Relaxed structures from a DFT study of imidazole adsorbed on amorphous Al2O3 with 7.2 OH per nm²

They can include metastable forms and reference structures, such as a clean host or a free molecule. Learned potentials proposed many of the starting structures, and made any amorphous part.

A slab (Al36C3H18N2O61), relaxed in r2SCAN+rVV10 with the first 52 atoms held:
120
Lattice="10.3634 0 0 -0.0736 10.699 0 0 0 33" pbc="T T F"
H 0.559 4.656 5
H 9.607 0.713 5.199
H 5.632 10.403 5.731
O 0.467 5.129 5.829
O 9.748 10.666 5.761
H 9.216 6.821 6.071
O 5.081 10.394 6.52
H 5.85 3.325 6.611
H 1.074 0.032 6.696
O 8.667 6.339 6.703
O 9.895 2.857 6.856
O 7.309 9.059 6.923
O 7.394 1.112 7.008
O 5.21 2.731 7.013
O 2.407 3.369 7.13
Al 9.449 4.684 7.081
Al 1.776 5.05 7.104
O 2.843 6.349 7.106
Al 8.641 10.293 7.097
O 1.708 0.529 7.281
Al 1.059 2.227 7.485
Al 5.694 1.061 7.626
O 7.882 4.029 7.639
O 9.609 8.793 7.656
Al 5.698 9.097 7.78
Al 8.473 2.212 7.85
Al 8.071 7.673 7.858
O 3.776 9.044 8.201
Al 3.864 3.176 8.336
O 0.419 4.942 8.326
O 9.387 0.712 8.424
Al 3.141 7.388 8.432
O 4.031 1.361 8.509
O 6.329 7.542 8.528
Al 2.936 10.63 8.5
O 5.972 10.427 8.972
Al 6.879 4.149 9.114
O 0.801 2.328 9.245
O 5.134 4.168 9.174
Al 10.305 8.272 9.16
O 1.593 7.613 9.329
O 9.011 7.104 9.36
O 7.605 2.534 9.503
O 2.728 4.054 9.619
Al 0.226 0.58 9.739
O 4.096 6.629 9.674
Al 0.954 4.024 9.782
O 1.936 10.629 9.955
O 7.274 5.504 10.122
Al 5.875 6.843 10.183
O 9.971 9.604 10.252
Al 4.009 4.947 10.604
Al 5.899 10.119 10.643
Al 8.885 5.94 10.719
O 10.043 4.542 10.952
Al 8.033 1.82 11.084
Al 1.996 7.266 11.079
O 9.753 1.321 11.22
O 6.377 8.446 11.201
O 4.395 10.534 11.499
O 6.886 0.572 11.578
O 2.476 5.644 11.56
O 5.235 5.968 11.611
O 0.275 7.429 11.658
Al 2.558 10.392 11.686
O 4.527 3.549 11.752
Al 10.099 9.127 11.897
O 2.754 8.529 12.059
O 7.692 3.125 12.201
O 2.316 1.427 12.337
O 8.603 5.952 12.53
O 0.891 10.222 12.53
Al 0.412 1.204 12.718
Al 3.509 2.589 12.834
Al 6.04 3.346 12.751
Al 9.583 4.371 12.82
Al 7.07 8.47 12.885
Al 5.36 0.233 13.03
O 8.816 8.653 12.969
Al 2.26 5.339 13.299
Al 5.147 6.118 13.311
O 0.262 2.915 13.365
Al 9.959 7.016 13.429
O 5.099 1.912 13.504
O 0.542 5.491 13.523
H 1.201 3.262 13.654
O 2.622 3.727 13.8
O 6.618 9.979 13.781
O 6.028 4.689 13.887
O 3.498 6.543 13.861
O 6.462 7.153 13.861
Al 2.875 8.313 13.926
O 3.888 9.984 13.912
O 9.447 0.893 13.961
O 1.013 8.039 14.161
O 8.641 4.145 14.405
Al 7.586 5.636 14.405
Al 8.05 10.64 14.626
Al 9.172 2.507 14.856
O 8.954 6.809 14.937
H 3.883 10.11 14.873
H 0.756 8.49 14.973
O 7.608 1.553 15.341
H 8.69 7.647 15.364
H 6.742 1.894 15.567
O 3.128 8.526 15.698
O 8.484 9.448 15.823
H 5.42 7.202 16.233
H 2.739 7.841 16.244
N 6.92 5.666 16.29
O 10.04 2.511 16.353
H 0.45 3.071 16.425
H 8.954 9.765 16.596
C 5.981 6.456 16.778
H 8.173 4.163 17.178
C 7.38 4.883 17.325
N 5.818 6.202 18.09
C 6.695 5.208 18.458
H 5.165 6.676 18.69
H 6.752 4.835 19.464

A slab (Al36C3H18N2O61), relaxed in r2SCAN+rVV10 with the first 52 atoms held:
120
Lattice="10.3634 0 0 -0.0736 10.699 0 0 0 33" pbc="T T F"
H 0.559 4.656 5
H 9.607 0.713 5.199
H 5.632 10.403 5.731
O 0.467 5.129 5.829
O 9.748 10.666 5.761
H 9.216 6.821 6.071
O 5.081 10.394 6.52
H 5.85 3.325 6.611
H 1.074 0.032 6.696
O 8.667 6.339 6.703
O 9.895 2.857 6.856
O 7.309 9.059 6.923
O 7.394 1.112 7.008
O 5.21 2.731 7.013
O 2.407 3.369 7.13
Al 9.449 4.684 7.081
Al 1.776 5.05 7.104
O 2.843 6.349 7.106
Al 8.641 10.293 7.097
O 1.708 0.529 7.281
Al 1.059 2.227 7.485
Al 5.694 1.061 7.626
O 7.882 4.029 7.639
O 9.609 8.793 7.656
Al 5.698 9.097 7.78
Al 8.473 2.212 7.85
Al 8.071 7.673 7.858
O 3.776 9.044 8.201
Al 3.864 3.176 8.336
O 0.419 4.942 8.326
O 9.387 0.712 8.424
Al 3.141 7.388 8.432
O 4.031 1.361 8.509
O 6.329 7.542 8.528
Al 2.936 10.63 8.5
O 5.972 10.427 8.972
Al 6.879 4.149 9.114
O 0.801 2.328 9.245
O 5.134 4.168 9.174
Al 10.305 8.272 9.16
O 1.593 7.613 9.329
O 9.011 7.104 9.36
O 7.605 2.534 9.503
O 2.728 4.054 9.619
Al 0.226 0.58 9.739
O 4.096 6.629 9.674
Al 0.954 4.024 9.782
O 1.936 10.629 9.955
O 7.274 5.504 10.122
Al 5.875 6.843 10.183
O 9.971 9.604 10.252
Al 4.009 4.947 10.604
Al 5.892 10.121 10.643
Al 8.892 5.935 10.701
O 10.048 4.546 10.947
Al 8.018 1.816 11.086
Al 1.986 7.265 11.082
O 9.742 1.319 11.215
O 6.374 8.448 11.2
O 4.389 10.52 11.504
O 6.896 0.552 11.57
O 2.473 5.646 11.564
O 5.235 5.97 11.62
O 0.261 7.413 11.657
Al 2.552 10.385 11.692
O 4.517 3.569 11.76
Al 10.089 9.116 11.896
O 2.733 8.524 12.07
O 7.647 3.126 12.185
O 2.309 1.416 12.33
O 8.602 5.914 12.514
O 0.875 10.215 12.531
Al 0.396 1.193 12.714
Al 3.493 2.586 12.816
Al 6.016 3.33 12.773
Al 9.652 4.347 12.803
Al 7.062 8.513 12.885
O 8.813 8.601 12.96
Al 5.33 0.221 13.053
O 0.298 2.912 13.298
Al 2.258 5.348 13.304
Al 5.127 6.139 13.322
O 5.072 1.906 13.468
O 0.538 5.5 13.527
Al 9.951 7.028 13.455
H 1.217 3.246 13.636
O 2.636 3.739 13.795
O 6.485 7.144 13.812
O 6.621 10.006 13.794
O 6.04 4.709 13.918
O 3.489 6.553 13.879
Al 2.845 8.325 13.946
O 3.86 9.976 13.918
O 9.431 0.914 13.968
Al 7.638 5.622 14.1
O 0.975 8.034 14.169
O 8.653 4.128 14.364
Al 8.025 10.69 14.696
Al 9.164 2.502 14.887
O 8.851 6.734 14.946
H 3.859 10.166 14.876
H 0.823 8.332 15.075
H 8.564 7.586 15.338
O 7.65 1.574 15.451
O 2.99 8.526 15.719
O 8.466 9.401 15.785
H 6.798 1.814 15.931
H 4.282 3.699 15.972
O 0.02 2.551 16.142
H 2.075 2.402 16.2
H 2.998 7.722 16.238
C 4.196 2.674 16.289
N 3.01 2.031 16.387
N 5.204 1.866 16.564
H 8.826 9.628 16.643
C 3.271 0.734 16.743
C 4.634 0.645 16.845
H 10.266 3.211 16.826
H 2.423 10.697 16.87
H 5.154 10.48 17.101

A slab (Al36C3H18N2O61), relaxed in r2SCAN+rVV10 with the first 52 atoms held:
120
Lattice="10.3634 0 0 -0.0736 10.699 0 0 0 33" pbc="T T F"
H 0.559 4.656 5
H 9.607 0.713 5.199
H 5.632 10.403 5.731
O 0.467 5.129 5.829
O 9.748 10.666 5.761
H 9.216 6.821 6.071
O 5.081 10.394 6.52
H 5.85 3.325 6.611
H 1.074 0.032 6.696
O 8.667 6.339 6.703
O 9.895 2.857 6.856
O 7.309 9.059 6.923
O 7.394 1.112 7.008
O 5.21 2.731 7.013
O 2.407 3.369 7.13
Al 9.449 4.684 7.081
Al 1.776 5.05 7.104
O 2.843 6.349 7.106
Al 8.641 10.293 7.097
O 1.708 0.529 7.281
Al 1.059 2.227 7.485
Al 5.694 1.061 7.626
O 7.882 4.029 7.639
O 9.609 8.793 7.656
Al 5.698 9.097 7.78
Al 8.473 2.212 7.85
Al 8.071 7.673 7.858
O 3.776 9.044 8.201
Al 3.864 3.176 8.336
O 0.419 4.942 8.326
O 9.387 0.712 8.424
Al 3.141 7.388 8.432
O 4.031 1.361 8.509
O 6.329 7.542 8.528
Al 2.936 10.63 8.5
O 5.972 10.427 8.972
Al 6.879 4.149 9.114
O 0.801 2.328 9.245
O 5.134 4.168 9.174
Al 10.305 8.272 9.16
O 1.593 7.613 9.329
O 9.011 7.104 9.36
O 7.605 2.534 9.503
O 2.728 4.054 9.619
Al 0.226 0.58 9.739
O 4.096 6.629 9.674
Al 0.954 4.024 9.782
O 1.936 10.629 9.955
O 7.274 5.504 10.122
Al 5.875 6.843 10.183
O 9.971 9.604 10.252
Al 4.009 4.947 10.604
Al 5.899 10.118 10.643
Al 8.886 5.941 10.719
O 10.043 4.541 10.951
Al 8.033 1.818 11.082
Al 1.995 7.266 11.079
O 9.755 1.322 11.221
O 6.374 8.443 11.204
O 4.395 10.538 11.497
O 6.888 0.569 11.576
O 2.477 5.644 11.562
O 5.235 5.967 11.614
O 4.524 3.546 11.749
O 0.274 7.428 11.655
Al 2.559 10.392 11.684
Al 10.099 9.126 11.897
O 2.754 8.53 12.055
O 7.689 3.122 12.197
O 2.319 1.427 12.34
O 8.603 5.951 12.527
O 0.893 10.222 12.526
Al 0.416 1.201 12.717
Al 6.038 3.353 12.742
Al 3.51 2.59 12.838
Al 9.589 4.372 12.816
Al 7.068 8.467 12.889
Al 5.357 0.231 13.029
O 8.814 8.651 12.965
Al 2.259 5.343 13.302
Al 5.146 6.123 13.318
O 0.264 2.912 13.372
Al 9.957 7.016 13.426
O 5.107 1.915 13.507
O 0.541 5.488 13.521
H 1.205 3.262 13.656
O 2.621 3.728 13.801
O 6.618 9.979 13.778
O 6.024 4.689 13.887
O 3.498 6.548 13.866
O 6.467 7.149 13.87
Al 2.868 8.318 13.921
O 3.893 9.985 13.909
O 9.454 0.887 13.964
O 1.01 8.034 14.148
O 8.641 4.141 14.39
Al 7.587 5.634 14.402
Al 8.048 10.639 14.626
Al 9.16 2.501 14.838
O 8.952 6.809 14.936
H 3.909 10.076 14.875
H 0.797 8.401 15.013
O 7.587 1.557 15.334
H 6.693 1.904 15.373
H 8.685 7.649 15.359
O 3.082 8.559 15.69
O 8.48 9.449 15.821
N 6.986 5.55 16.305
H 2.857 7.818 16.253
O 9.974 2.538 16.372
H 0.451 2.994 16.422
H 5.418 7.017 16.392
H 8.966 9.754 16.588
C 5.989 6.27 16.922
H 8.335 4.054 17.05
C 7.513 4.743 17.209
C 5.91 5.88 18.226
N 6.879 4.917 18.385
H 5.273 6.195 19.033
H 7.087 4.413 19.23
